Relaxed crystal structures

Na4CuAgBi2 (C2/m), relaxed in r2SCAN+rVV10:
{"group": "C2/m", "cell": {"a": 7.866, "b": 9.343, "c": 5.605, "beta": 87.63}, "sites": [["Ag", "2a", 0, 0, 0], ["Cu", "2c", 0, 0, 0.5], ["Bi", "4i", 0.2913, 0, 0.2642], ["Na", "8j", 0.6512, 0.1798, 0.2482]]}

Ba4CuAgBi2 (P4/mmm), relaxed in r2SCAN+rVV10:
{"group": "P4/mmm", "cell": {"a": 5.879, "c": 8.314}, "sites": [["Cu", "1a", 0, 0, 0], ["Bi", "1c", 0.5, 0.5, 0], ["Ag", "1d", 0.5, 0.5, 0.5], ["Bi", "1b", 0, 0, 0.5], ["Ba", "4i", 0, 0.5, 0.248]]}

K4CuAgBi2 (C2/m), relaxed in r2SCAN+rVV10:
{"group": "C2/m", "cell": {"a": 8.172, "b": 10.56, "c": 6.293, "beta": 88.38}, "sites": [["Ag", "2a", 0, 0, 0], ["Cu", "2c", 0, 0, 0.5], ["Bi", "4i", 0.264, 0, 0.265], ["K", "8j", 0.6544, 0.1712, 0.2476]]}

Na4CuAgSb2 (Pmma), relaxed in r2SCAN+rVV10:
{"group": "Pmma", "cell": {"a": 5.59, "b": 9.187, "c": 7.726}, "sites": [["Ag", "2a", 0, 0, 0], ["Cu", "2d", 0, 0.5, 0.5], ["Sb", "2e", 0.25, 0, 0.2961], ["Sb", "2f", 0.25, 0.5, 0.7712], ["Na", "4k", 0.25, 0.1777, 0.6473], ["Na", "4k", 0.25, 0.6756, 0.1529]]}

Ba2CuAgAs2 (Pmma), relaxed in r2SCAN+rVV10:
{"group": "Pmma", "cell": {"a": 9.073, "b": 4.453, "c": 7.742}, "sites": [["Ba", "2a", 0, 0, 0], ["Ba", "2d", 0, 0.5, 0.5], ["Ag", "2e", 0.25, 0, 0.3357], ["As", "2e", 0.25, 0, 0.6787], ["Cu", "2f", 0.25, 0.5, 0.8313], ["As", "2f", 0.25, 0.5, 0.1518]]}

Na4CuAgAs2 (C2/m), relaxed in r2SCAN+rVV10:
{"group": "C2/m", "cell": {"a": 7.237, "b": 8.714, "c": 5.376, "beta": 87.59}, "sites": [["Ag", "2a", 0, 0, 0], ["Cu", "2c", 0, 0, 0.5], ["As", "4i", 0.2783, 0, 0.2671], ["Na", "8j", 0.644, 0.1758, 0.2505]]}

Na3CuAgTlAs2 (P1), relaxed in r2SCAN:
{"group": "P1", "cell": {"a": 5.575, "b": 6.126, "c": 5.515, "alpha": 86.06, "beta": 92.6, "gamma": 104.14}, "sites": [["Ag", "1a", 0, 0, 0], ["Cu", "1a", 0.0048, -0.0037, 0.502], ["As", "1a", 0.2607, 0.289, 0.2777], ["As", "1a", 0.7523, 0.7028, 0.7257], ["Tl", "1a", 0.4642, 0.8228, 0.2479], ["Na", "1a", 0.8164, 0.4807, 0.2441], ["Na", "1a", 0.541, 0.1552, 0.7384], ["Na", "1a", 0.2036, 0.5165, 0.76]]}

Na7Cu2Ag2TlAs4 (P1), relaxed in r2SCAN+rVV10:
{"group": "P1", "cell": {"a": 7.261, "b": 7.804, "c": 8.147, "alpha": 67.53, "beta": 59.64, "gamma": 62.84}, "sites": [["Ag", "1a", 0, 0, 0], ["Ag", "1a", 0.5128, 0.492, 0.5123], ["Cu", "1a", 0.7476, 0.2526, 0.2525], ["Cu", "1a", 0.2675, 0.7462, 0.7529], ["As", "1a", 0.1387, 0.1395, 0.1309], ["As", "1a", 0.6597, 0.6128, 0.659], ["As", "1a", 0.8786, 0.8639, 0.8495], ["As", "1a", 0.3552, 0.3781, 0.3738], ["Tl", "1a", 0.5162, 0.9381, 0.3189], ["Na", "1a", 0.0273, 0.4461, 0.8048], ["Na", "1a", 0.529, 0.2859, 0.9658], ["Na", "1a", 0.0286, 0.7981, 0.4503], ["Na", "1a", 0.4885, 0.0499, 0.6983], ["Na", "1a", 0.986, 0.5561, 0.1921], ["Na", "1a", 0.4908, 0.706, 0.0528], ["Na", "1a", 0.9866, 0.2066, 0.5463]]}

Na7Cu2Ag2TlAs4 (Cm), relaxed in r2SCAN+rVV10:
{"group": "Cm", "cell": {"a": 11.865, "b": 10.773, "c": 5.563, "beta": 102.08}, "sites": [["Ag", "4b", 0, 0.1322, 0], ["Cu", "4b", 0.498, 0.1175, -0.034], ["As", "2a", 0.1361, 0, 0.2957], ["As", "2a", 0.6452, 0, 0.2169], ["As", "4b", 0.8558, 0.2599, 0.7152], ["Tl", "2a", 0.4045, 0, 0.4266], ["Na", "2a", 0.9091, 0, 0.4505], ["Na", "2a", 0.2369, 0, 0.8276], ["Na", "2a", 0.7385, 0, 0.7793], ["Na", "4b", 0.0836, 0.2574, 0.5189], ["Na", "4b", 0.2607, 0.2509, 0.1721]]}

Na3CuAg2As2 (C2/m), relaxed in r2SCAN:
{"group": "C2/m", "cell": {"a": 9.136, "b": 5.646, "c": 7.383, "beta": 114.28}, "sites": [["Cu", "2b", 0, 0.5, 0], ["Ag", "4e", 0.25, 0.25, 0], ["As", "4i", 0.7408, 0, 0.2859], ["Na", "4i", 0.0837, 0, 0.2777], ["Na", "2d", 0, 0.5, 0.5]]}

KNa2CuAg2As2 (C2/m), relaxed in r2SCAN:
{"group": "C2/m", "cell": {"a": 9.474, "b": 5.651, "c": 7.632, "beta": 116.55}, "sites": [["Cu", "2b", 0, 0.5, 0], ["Ag", "4e", 0.25, 0.25, 0], ["As", "4i", 0.7447, 0, 0.2773], ["Na", "4i", 0.0847, 0, 0.2721], ["K", "2d", 0, 0.5, 0.5]]}

KNa2Cu2AgAs2 (C2/m), relaxed in r2SCAN:
{"group": "C2/m", "cell": {"a": 9.525, "b": 5.367, "c": 7.36, "beta": 113.12}, "sites": [["Ag", "2b", 0, 0.5, 0], ["Cu", "4e", 0.25, 0.25, 0], ["As", "4i", 0.772, 0, 0.2704], ["Na", "4i", 0.0973, 0, 0.267], ["K", "2d", 0, 0.5, 0.5]]}

KNa2CuAgAuAs2 (P-1), relaxed in r2SCAN:
{"group": "P-1", "cell": {"a": 5.499, "b": 5.549, "c": 7.513, "alpha": 111.76, "beta": 112.91, "gamma": 62.09}, "sites": [["Cu", "1e", 0.5, 0.5, 0], ["Ag", "1c", 0, 0.5, 0], ["Au", "1d", 0.5, 0, 0], ["As", "2i", 0.7442, 0.7484, 0.2794], ["Na", "2i", 0.0802, 0.0833, 0.2631], ["K", "1h", 0.5, 0.5, 0.5]]}

CsNa2CuAg2Sb2 (C2/m), relaxed in r2SCAN+rVV10:
{"group": "C2/m", "cell": {"a": 9.615, "b": 5.725, "c": 9.065, "beta": 113.33}, "sites": [["Cu", "2b", 0, 0.5, 0], ["Ag", "4e", 0.25, 0.25, 0], ["Sb", "4i", 0.7405, 0, 0.2528], ["Na", "4i", 0.0666, 0, 0.2117], ["Cs", "2d", 0, 0.5, 0.5]]}
